Relaxed structures from a DFT study of the (112)[1-10] symmetric tilt grain boundary in C11b WSi2

They can include metastable forms and reference structures, such as a clean host or a free molecule. Learned potentials proposed many of the starting structures, and made any amorphous part.

One form of the boundary (64 Si and 32 W atoms), relaxed in r2SCAN:
96
Lattice="4.5419 4.5146 0 -4.5419 4.5146 0 0 0 32.0429" pbc="T T T"
W -2.271 3.393 0.608
W 2.271 3.399 0.581
Si -0.002 2.287 1.263
Si 0.002 6.802 1.263
Si -2.271 5.639 1.892
Si 2.271 5.673 1.927
W 0.007 0.027 2.588
W -0.007 4.541 2.588
Si 2.271 3.418 3.118
Si -2.271 3.417 3.266
Si -0.028 2.29 3.925
Si 0.028 6.804 3.925
W -2.271 5.716 4.446
W 2.271 5.641 4.473
Si 0.016 0.015 5.248
Si -0.016 4.53 5.248
Si 2.271 3.387 5.527
W 0.162 2.225 6.65
Si -2.271 2.439 6.65
Si -2.271 4.812 6.65
W -0.162 6.739 6.65
Si 2.271 3.387 7.774
Si 0.016 0.015 8.052
Si -0.016 4.53 8.052
W 2.271 5.641 8.828
W -2.271 5.716 8.855
Si -0.028 2.29 9.376
Si 0.028 6.804 9.376
Si -2.271 3.417 10.035
Si 2.271 3.418 10.183
W 0.007 0.027 10.713
W -0.007 4.541 10.713
Si -2.271 5.639 11.409
Si 2.271 5.673 11.374
Si -0.002 2.287 12.037
Si 0.002 6.802 12.037
W -2.271 3.393 12.693
W 2.271 3.399 12.72
Si 0 4.513 13.34
Si 0 9.028 13.34
Si -2.271 5.655 14.01
Si 2.271 5.657 14.019
W -0.001 2.257 14.661
W 0.001 6.772 14.661
Si -2.271 3.372 15.303
Si 2.271 3.374 15.312
Si 0 0.001 15.983
Si 0 4.516 15.983
W -2.271 5.631 16.602
W 2.271 5.636 16.63
Si -0.002 2.228 17.285
Si 0.002 6.742 17.285
Si -2.271 3.356 17.948
Si 2.271 3.391 17.914
W 0.007 4.488 18.609
W -0.007 9.003 18.609
Si -2.271 5.611 19.139
Si 2.271 5.612 19.287
Si -0.028 2.225 19.946
Si 0.028 6.74 19.946
W 2.271 3.313 20.467
W -2.271 3.388 20.495
Si 0.016 4.499 21.27
Si 4.526 4.499 21.27
Si -2.271 5.643 21.548
W 0.162 2.29 22.672
Si 2.271 4.217 22.672
Si 2.271 6.591 22.672
W -0.162 6.805 22.672
Si -2.271 5.643 23.796
Si 0.016 4.499 24.074
Si 4.526 4.499 24.074
W -2.271 3.388 24.849
W 2.271 3.313 24.876
Si -0.028 2.225 25.398
Si 0.028 6.74 25.398
Si 2.271 5.612 26.056
Si -2.271 5.611 26.205
W 0.007 4.488 26.734
W -0.007 9.003 26.734
Si -2.271 3.356 27.395
Si 2.271 3.391 27.43
Si -0.002 2.228 28.059
Si 0.002 6.742 28.059
W -2.271 5.631 28.741
W 2.271 5.636 28.714
Si 0 0.001 29.361
Si 0 4.516 29.361
Si -2.271 3.372 30.041
Si 2.271 3.374 30.032
W -0.001 2.257 30.683
W 0.001 6.772 30.683
Si -2.271 5.655 31.333
Si 2.271 5.657 31.324
Si 0 4.513 32.004
Si 0 9.028 32.004

One form of the boundary (112 Si and 56 W atoms), relaxed in r2SCAN:
168
Lattice="4.5419 -4.5146 0 9.0838 9.0292 0 0 0 28.1882" pbc="T T T"
Si 3.409 -1.686 0.002
Si 3.409 2.832 0.001
Si 7.946 2.824 0.001
Si 5.68 -2.822 0.697
Si 5.68 1.69 0.692
Si 10.217 1.682 0.692
Si 10.217 6.2 0.692
W 3.412 0.573 1.306
W 7.95 0.567 1.334
W 7.943 5.081 1.305
W 12.489 5.082 1.303
Si 1.137 -0.544 1.984
Si 5.682 -0.539 2.004
Si 5.675 3.97 1.991
Si 10.216 3.966 1.985
Si 3.408 -1.683 2.645
Si 7.948 2.805 2.634
Si 7.945 7.342 2.644
Si 3.411 2.845 2.652
W 5.674 -2.805 3.308
W 5.684 1.713 3.321
W 10.216 1.71 3.324
W 10.218 6.224 3.305
Si 7.943 5.088 3.84
Si 12.489 5.089 3.841
Si 3.408 0.582 3.859
Si 7.954 0.585 4.012
Si 1.131 -0.542 4.626
Si 10.228 3.979 4.632
Si 5.699 -0.547 4.665
Si 5.657 3.989 4.676
W 3.399 -1.686 5.184
W 3.403 2.796 5.202
W 7.961 2.888 5.204
W 7.949 7.357 5.186
Si 5.63 -2.744 6.043
Si 5.647 1.701 5.953
Si 10.218 1.741 6.038
Si 10.233 6.317 6.051
Si 3.343 0.51 6.273
Si 12.473 5.033 6.274
Si 8.005 5.082 6.272
W 5.534 -0.562 7.394
W 1.103 -0.508 7.394
Si 7.987 -0.483 7.394
Si 7.753 1.87 7.394
W 5.883 3.922 7.394
W 10.227 4.01 7.394
Si 3.343 0.51 8.515
Si 12.473 5.033 8.514
Si 8.005 5.082 8.516
Si 5.63 -2.744 8.745
Si 10.218 1.741 8.75
Si 10.233 6.317 8.737
Si 5.647 1.701 8.834
W 3.399 -1.686 9.604
W 3.403 2.796 9.586
W 7.961 2.888 9.584
W 7.949 7.357 9.601
Si 5.699 -0.547 10.123
Si 5.657 3.989 10.112
Si 1.131 -0.542 10.162
Si 10.228 3.979 10.156
Si 7.954 0.585 10.775
Si 3.408 0.582 10.929
Si 7.943 5.088 10.948
Si 12.489 5.089 10.947
W 5.674 -2.805 11.48
W 5.684 1.713 11.466
W 10.216 1.71 11.464
W 10.218 6.224 11.483
Si 3.408 -1.683 12.143
Si 3.411 2.845 12.136
Si 7.945 7.342 12.143
Si 7.948 2.805 12.154
Si 1.137 -0.544 12.803
Si 5.682 -0.539 12.784
Si 5.675 3.97 12.797
Si 10.216 3.966 12.803
W 3.412 0.573 13.482
W 7.95 0.567 13.454
W 7.943 5.081 13.483
W 12.489 5.082 13.485
Si 5.68 -2.822 14.091
Si 5.68 1.69 14.095
Si 10.217 1.682 14.095
Si 10.217 6.2 14.096
Si 3.409 -1.686 14.786
Si 3.409 2.832 14.786
Si 7.946 2.824 14.786
Si 7.946 7.337 14.791
W 1.137 -0.567 15.397
W 5.683 -0.566 15.399
W 5.676 3.948 15.428
W 10.214 3.942 15.4
Si 3.409 0.548 16.079
Si 7.951 0.544 16.085
Si 7.943 5.053 16.098
Si 12.488 5.059 16.078
Si 5.681 -2.828 16.739
Si 5.677 1.71 16.728
Si 10.215 1.67 16.746
Si 10.218 6.197 16.739
W 3.408 -1.71 17.399
W 3.409 2.805 17.418
W 7.941 2.801 17.415
W 7.951 7.32 17.402
Si 1.136 -0.574 17.935
Si 5.683 -0.573 17.934
Si 10.217 3.933 17.953
Si 5.672 3.929 18.107
Si 3.398 0.536 18.726
Si 12.495 5.057 18.72
Si 7.969 0.526 18.77
Si 7.927 5.061 18.759
W 5.676 -2.843 19.28
W 5.665 1.627 19.298
W 10.223 1.719 19.296
W 10.227 6.2 19.278
Si 7.979 2.814 20.047
Si 3.392 -1.802 20.145
Si 3.408 2.774 20.132
Si 7.996 7.258 20.137
Si 5.62 -0.567 20.366
Si 1.153 -0.518 20.368
Si 10.282 4.004 20.367
W 3.399 0.504 21.488
W 7.742 0.593 21.488
Si 5.873 2.645 21.488
Si 5.639 4.997 21.488
W 12.523 5.023 21.488
W 8.092 5.077 21.488
Si 5.62 -0.567 22.61
Si 1.153 -0.518 22.608
Si 10.282 4.004 22.609
Si 3.392 -1.802 22.831
Si 3.408 2.774 22.844
Si 7.996 7.258 22.839
Si 7.979 2.814 22.929
W 5.676 -2.843 23.695
W 5.665 1.627 23.678
W 10.223 1.719 23.68
W 10.227 6.2 23.698
Si 3.398 0.536 24.25
Si 7.969 0.526 24.206
Si 7.927 5.061 24.217
Si 12.495 5.057 24.256
Si 5.672 3.929 24.869
Si 1.136 -0.574 25.041
Si 5.683 -0.573 25.042
Si 10.217 3.933 25.023
W 3.408 -1.71 25.577
W 3.409 2.805 25.558
W 7.941 2.801 25.56
W 7.951 7.32 25.574
Si 5.681 -2.828 26.237
Si 5.677 1.71 26.248
Si 10.215 1.67 26.23
Si 10.218 6.197 26.237
Si 3.409 0.548 26.897
Si 7.951 0.544 26.891
Si 7.943 5.053 26.878
Si 12.488 5.059 26.897
W 5.676 3.948 27.548
W 1.137 -0.567 27.579
W 5.683 -0.566 27.577
W 10.214 3.942 27.576
Si 7.946 7.337 28.185

One form of the boundary (WSi2), relaxed in r2SCAN:
{"group": "Pmmn", "origin": 2, "cell": {"a": 4.542, "b": 28.266, "c": 4.515}, "sites": [["Si", "4e", 0.25, 0.0816, 0.3734], ["Si", "4e", 0.25, 0.1242, 0.8732], ["Si", "4e", 0.25, 0.2104, 0.8841], ["Si", "4e", 0.25, 0.5123, 0.3739], ["Si", "4e", 0.25, 0.5581, 0.8791], ["Si", "4e", 0.25, 0.6522, 0.8803], ["Si", "4e", 0.25, 0.7026, 0.3983], ["W", "2b", 0.25, 0.75, 0.8894], ["W", "4e", 0.25, 0.034, 0.8742], ["W", "4e", 0.25, 0.1718, 0.3715], ["W", "4e", 0.25, 0.605, 0.3783]]}

One form of the boundary (WSi2), relaxed in r2SCAN:
{"group": "P2_12_12_1", "cell": {"a": 4.515, "b": 4.542, "c": 31.984}, "sites": [["Si", "4a", 0.1182, 0.8541, 0.574], ["Si", "4a", 0.1204, 0.6444, 0.3011], ["Si", "4a", 0.1207, 0.643, 0.3835], ["Si", "4a", 0.1253, 0.8557, 0.8217], ["Si", "4a", 0.1261, 0.8557, 0.7394], ["Si", "4a", 0.1321, 0.6449, 0.1377], ["Si", "4a", 0.1322, 0.6368, 0.0565], ["Si", "4a", 0.1541, 0.8626, 0.9831], ["W", "4a", 0.1217, 0.8554, 0.6581], ["W", "4a", 0.124, 0.6428, 0.4632], ["W", "4a", 0.1259, 0.6444, 0.2193], ["W", "4a", 0.1299, 0.855, 0.9034]]}

One form of the boundary (80 Si and 40 W atoms), relaxed in r2SCAN:
120
Lattice="4.5419 4.5146 0 -4.5419 9.0292 0 0 0 26.9056" pbc="T T T"
Si -1.135 5.077 0.002
W 1.13 3.946 0.592
W -3.402 8.46 0.584
W 1.139 8.467 0.609
Si -1.133 7.342 1.35
Si -1.137 11.859 1.284
Si -1.135 2.851 1.355
Si 1.105 1.678 1.909
Si 1.155 6.204 1.931
Si 1.156 10.714 1.926
W 3.41 5.046 2.541
W -1.143 9.605 2.576
W -1.127 5.074 2.652
Si 1.126 3.92 3.184
Si -3.379 8.437 3.199
Si 1.119 8.442 3.205
Si -1.128 11.859 3.897
Si -1.146 7.225 4.261
Si -1.133 3.054 4.366
W 1.165 1.652 4.472
W 1.175 6.17 4.452
W 1.069 10.705 4.478
Si 3.401 5.108 5.142
Si -1.111 9.592 5.212
Si 1.091 3.901 5.686
Si 1.21 8.402 5.695
Si -3.424 8.46 5.769
W -1.139 5.109 6.169
W -1.139 11.881 6.566
Si 1.21 1.631 7.039
Si 1.118 6.203 6.966
Si 1.091 10.673 7.049
Si -1.111 2.82 7.522
Si -1.141 7.365 7.593
W 1.069 3.933 8.257
W -3.367 8.427 8.283
W 1.165 8.424 8.263
Si -1.133 9.826 8.369
Si 3.396 4.968 8.473
Si -1.128 5.087 8.838
Si 1.119 1.671 9.529
Si 1.163 6.179 9.536
Si 1.126 10.692 9.551
W -1.127 11.846 10.082
W -1.143 2.833 10.159
W -1.131 7.303 10.193
Si 1.156 3.942 10.808
Si -3.387 8.461 10.804
Si 1.105 8.45 10.826
Si 3.409 5.085 11.385
Si -1.135 9.623 11.379
Si -1.137 5.087 11.451
W 1.139 1.695 12.125
W 1.13 10.718 12.143
W 1.14 6.203 12.15
Si -1.135 11.849 12.733
Si -1.134 2.817 12.751
Si -1.135 7.33 12.772
Si 1.134 3.955 13.436
Si -3.407 8.471 13.416
Si 1.135 8.467 13.454
W 3.402 5.084 14.037
W -1.13 9.598 14.045
W -1.139 5.077 14.062
Si 1.137 1.685 14.736
Si 1.133 6.201 14.802
Si 1.135 10.693 14.808
Si -1.156 2.83 15.379
Si -1.155 7.34 15.384
Si -1.105 11.865 15.361
W 1.143 3.939 16.028
W -3.41 8.498 15.994
W 1.127 8.469 16.105
Si -1.126 9.624 16.637
Si -1.119 5.101 16.658
Si 3.379 5.107 16.651
Si 1.128 1.685 17.35
Si 1.146 6.319 17.714
Si 1.133 10.49 17.818
W -1.069 2.838 17.931
W -1.175 7.374 17.905
W -1.165 11.892 17.924
Si -3.401 8.436 18.595
Si 1.111 3.952 18.665
Si -1.21 5.141 19.148
Si -1.091 9.642 19.139
Si 3.424 5.083 19.222
W 1.139 8.435 19.621
W 1.139 1.663 20.019
Si -1.118 7.341 20.419
Si -1.091 2.871 20.502
Si -1.21 11.913 20.492
Si 1.141 6.179 21.046
Si 1.111 10.724 20.975
W -1.165 5.12 21.716
W 3.367 5.117 21.736
W -1.069 9.61 21.71
Si 1.133 3.718 21.822
Si -3.396 8.576 21.926
Si 1.128 8.457 22.29
Si -1.126 2.852 23.004
Si -1.163 7.365 22.989
Si -1.119 11.873 22.982
W 1.127 1.697 23.535
W 1.131 6.241 23.646
W 1.143 10.711 23.612
Si -1.105 5.093 24.279
Si 3.387 5.083 24.257
Si -1.156 9.602 24.261
Si 1.135 3.921 24.832
Si -3.409 8.459 24.838
Si 1.137 8.457 24.904
W -1.13 2.826 25.596
W -1.14 7.341 25.603
W -1.139 11.849 25.578
Si 1.135 1.695 26.186
Si 1.135 6.213 26.225
Si 1.134 10.727 26.204
Si 3.407 5.073 26.869
Si -1.134 9.589 26.889

The boundary's supercell (112 Si and 56 W atoms), relaxed in r2SCAN:
168
Lattice="9.0838 0 0 4.5419 9.0292 0 0 0 28.2656" pbc="T T T"
Si 5.678 2.827 0.02
Si 10.22 2.827 0.02
Si 5.678 7.342 0.02
Si 10.22 7.342 0.02
Si 3.407 1.688 0.717
Si 7.949 1.688 0.717
Si 3.407 6.203 0.717
Si 7.949 6.203 0.717
W 1.136 0.568 1.33
W 5.678 0.568 1.33
W 5.678 5.083 1.33
W 10.22 5.083 1.33
Si 3.407 3.969 2.011
Si 7.949 3.969 2.01
Si 7.949 8.483 2.011
Si 12.491 8.483 2.01
Si 5.678 2.829 2.676
Si 10.22 2.828 2.676
Si 5.678 7.343 2.676
Si 10.22 7.343 2.676
W 3.407 1.708 3.337
W 7.949 1.708 3.337
W 3.407 6.223 3.337
W 7.949 6.223 3.337
Si 1.136 0.573 3.877
Si 5.678 0.573 3.877
Si 5.678 5.087 3.877
Si 10.22 5.087 3.877
Si 3.407 3.974 4.671
Si 7.949 3.974 4.671
Si 7.949 8.489 4.671
Si 12.491 8.489 4.671
W 5.678 2.838 5.224
W 10.22 2.838 5.224
W 5.678 7.353 5.224
W 10.22 7.352 5.224
Si 3.407 1.798 6.093
Si 7.948 1.797 6.093
Si 3.406 6.312 6.093
Si 7.948 6.313 6.093
Si 1.135 0.523 6.316
Si 5.677 0.523 6.316
Si 5.678 5.037 6.316
Si 10.218 5.037 6.316
W 3.407 4.014 7.435
W 7.948 4.014 7.435
W 7.948 8.529 7.435
W 12.49 8.529 7.435
Si 1.135 0.522 8.554
Si 5.677 0.523 8.554
Si 5.677 5.037 8.554
Si 10.22 5.037 8.553
Si 3.406 1.797 8.776
Si 7.948 1.797 8.776
Si 3.406 6.312 8.776
Si 7.948 6.312 8.776
W 5.676 2.837 9.645
W 10.218 2.838 9.645
W 5.677 7.352 9.645
W 10.218 7.352 9.645
Si 3.406 3.973 10.199
Si 7.947 3.974 10.198
Si 7.948 8.488 10.199
Si 12.489 8.488 10.199
Si 1.135 0.572 10.992
Si 5.677 0.572 10.992
Si 5.676 5.087 10.992
Si 10.218 5.087 10.992
W 3.406 1.707 11.533
W 7.947 1.707 11.532
W 3.405 6.222 11.533
W 7.948 6.222 11.532
Si 5.677 2.828 12.193
Si 10.219 2.828 12.194
Si 5.676 7.343 12.193
Si 10.218 7.342 12.194
Si 3.406 3.968 12.859
Si 7.947 3.968 12.859
Si 7.948 8.483 12.859
Si 12.49 8.483 12.859
W 1.134 0.568 13.539
W 5.677 0.567 13.54
W 5.677 5.082 13.539
W 10.218 5.082 13.54
Si 3.406 1.687 14.153
Si 7.948 1.687 14.153
Si 3.406 6.202 14.153
Si 7.947 6.202 14.153
Si 5.677 2.826 14.85
Si 10.219 2.826 14.85
Si 5.677 7.341 14.849
Si 10.219 7.341 14.85
W 3.406 3.946 15.463
W 7.948 3.946 15.463
W 7.948 8.461 15.462
W 12.489 8.461 15.463
Si 1.135 0.546 16.143
Si 5.677 0.546 16.143
Si 5.677 5.06 16.143
Si 10.218 5.06 16.143
Si 3.406 1.686 16.809
Si 7.948 1.686 16.809
Si 3.406 6.201 16.809
Si 7.948 6.201 16.809
W 5.677 2.807 17.47
W 10.219 2.807 17.47
W 5.677 7.322 17.469
W 10.218 7.321 17.47
Si 3.406 3.942 18.01
Si 7.948 3.942 18.01
Si 7.947 8.456 18.01
Si 12.49 8.457 18.01
Si 1.135 0.541 18.804
Si 5.677 0.541 18.804
Si 5.677 5.056 18.803
Si 10.219 5.055 18.804
W 3.406 1.677 19.357
W 7.948 1.677 19.357
W 3.406 6.192 19.357
W 7.947 6.192 19.357
Si 5.677 2.717 20.226
Si 10.22 2.717 20.226
Si 5.677 7.232 20.226
Si 10.219 7.232 20.226
Si 3.407 3.992 20.448
Si 7.948 3.992 20.449
Si 7.949 8.506 20.448
Si 12.49 8.506 20.448
W 1.136 0.5 21.568
W 5.678 0.5 21.568
W 5.678 5.015 21.568
W 10.219 5.015 21.568
Si 3.406 3.992 22.686
Si 7.949 3.992 22.687
Si 7.948 8.507 22.687
Si 12.49 8.507 22.687
Si 5.678 2.718 22.909
Si 10.219 2.717 22.909
Si 5.678 7.232 22.909
Si 10.22 7.232 22.909
W 3.407 1.677 23.778
W 7.949 1.677 23.778
W 3.408 6.192 23.778
W 7.95 6.192 23.778
Si 1.136 0.541 24.332
Si 5.678 0.541 24.331
Si 5.678 5.055 24.331
Si 10.22 5.056 24.331
Si 3.407 3.943 25.125
Si 7.949 3.942 25.125
Si 7.949 8.457 25.125
Si 12.491 8.457 25.125
W 5.678 2.807 25.665
W 10.22 2.808 25.666
W 5.678 7.322 25.665
W 10.22 7.322 25.665
Si 3.407 1.687 26.326
Si 7.949 1.687 26.326
Si 3.407 6.201 26.326
Si 7.949 6.201 26.326
Si 1.136 0.546 26.992
Si 5.678 0.546 26.992
Si 5.678 5.061 26.992
Si 10.22 5.061 26.992
W 3.407 3.947 27.672
W 7.949 3.947 27.672
W 7.949 8.462 27.672
W 12.491 8.462 27.672

The cleaved cell (28 Si and 14 W atoms), relaxed in r2SCAN:
42
Lattice="4.5419 0 0 0 4.5146 0 0 0 41.2656" pbc="T T F"
Si 3.405 2.213 6.899
W 1.134 2.815 7.768
Si 3.405 4.011 8.385
Si 1.134 0.602 8.88
W 3.405 1.741 9.657
Si 1.134 2.854 10.281
Si 3.405 3.997 10.934
W 1.134 0.607 11.604
Si 3.405 1.731 12.238
Si 1.134 2.864 12.925
W 3.405 3.995 13.546
Si 1.134 0.595 14.211
Si 3.405 1.73 14.89
W 1.134 2.855 15.546
Si 3.405 3.99 16.09
Si 1.134 0.587 16.878
W 3.405 1.722 17.437
Si 1.134 2.762 18.306
Si 3.405 4.038 18.529
W 1.134 0.542 19.651
Si 3.405 4.036 20.77
Si 1.134 2.761 20.996
W 3.405 1.72 21.864
Si 1.134 0.585 22.42
Si 3.405 3.987 23.21
W 1.134 2.852 23.754
Si 3.405 1.73 24.41
Si 1.134 0.592 25.085
W 3.405 3.993 25.758
Si 1.134 2.869 26.376
Si 3.405 1.732 27.061
W 1.134 0.613 27.698
Si 3.405 4.001 28.359
Si 1.134 2.863 29.022
W 3.405 1.742 29.663
Si 1.134 0.617 30.324
Si 3.405 3.99 30.988
W 1.134 2.875 31.604
Si 3.405 1.739 32.387
Si 1.134 0.631 32.875
W 3.405 3.951 33.498
Si 1.134 3.352 34.366
